Relaxed crystal structures

Sr2PtCuAs2 (P-6m2), relaxed in r2SCAN:
{"group": "P-6m2", "cell": {"a": 4.249, "c": 8.865}, "sites": [["Sr", "2g", 0, 0, 0.2504], ["Cu", "1c", "1/3", "2/3", 0], ["As", "1e", "2/3", "1/3", 0], ["Pt", "1f", "2/3", "1/3", 0.5], ["As", "1d", "1/3", "2/3", 0.5]]}

SrNiCuAs2 (I-4m2), relaxed in r2SCAN:
{"group": "I-4m2", "cell": {"a": 4.117, "c": 10.859}, "sites": [["Sr", "2a", 0, 0, 0], ["Cu", "2c", 0, 0.5, 0.25], ["Ni", "2d", 0, 0.5, 0.75], ["As", "4e", 0, 0, 0.3637]]}

SrPdCuAs2 (I-4m2), relaxed in r2SCAN:
{"group": "I-4m2", "cell": {"a": 4.294, "c": 10.486}, "sites": [["Sr", "2a", 0, 0, 0], ["Cu", "2c", 0, 0.5, 0.25], ["Pd", "2d", 0, 0.5, 0.75], ["As", "4e", 0, 0, 0.3769]]}
